Relaxed crystal structures

MnTi2GeO6 (R3), relaxed in r2SCAN+U:
{"group": "R3", "cell": {"a": 5.102, "c": 15.577}, "sites": [["Mn", "3a", 0, 0, 0], ["Ti", "3a", 0, 0, 0.2087], ["Ti", "3a", 0, 0, 0.5208], ["Ge", "3a", 0, 0, 0.7392], ["O", "9b", 0.0104, 0.3666, 0.7883], ["O", "9b", 0.0209, 0.6817, 0.2606]]}

BeMn(BO3)2 (R-3), relaxed in r2SCAN+U:
{"group": "R-3", "cell": {"a": 4.422, "c": 13.563}, "sites": [["Be", "3a", 0, 0, 0], ["Mn", "3b", 0, 0, 0.5], ["B", "6c", 0, 0, 0.2504], ["O", "18f", 0.313, 0.0036, 0.2506]]}

BeO (Fm-3m), relaxed in r2SCAN+U:
{"group": "Fm-3m", "cell": {"a": 3.619}, "sites": [["Be", "4a", 0, 0, 0], ["O", "4b", 0.5, 0.5, 0.5]]}

MgCo2MnO6 (R3), relaxed in r2SCAN+U:
{"group": "R3", "cell": {"a": 4.877, "c": 13.167}, "sites": [["Co", "3a", 0, 0, 0.156], ["Mg", "3a", 0, 0, 0.3587], ["Mn", "3a", 0, 0, 0.6483], ["Co", "3a", 0, 0, 0.8435], ["O", "9b", 0.3095, -0.0078, 0.2469], ["O", "9b", 0.6948, -0.023, 0.7514]]}
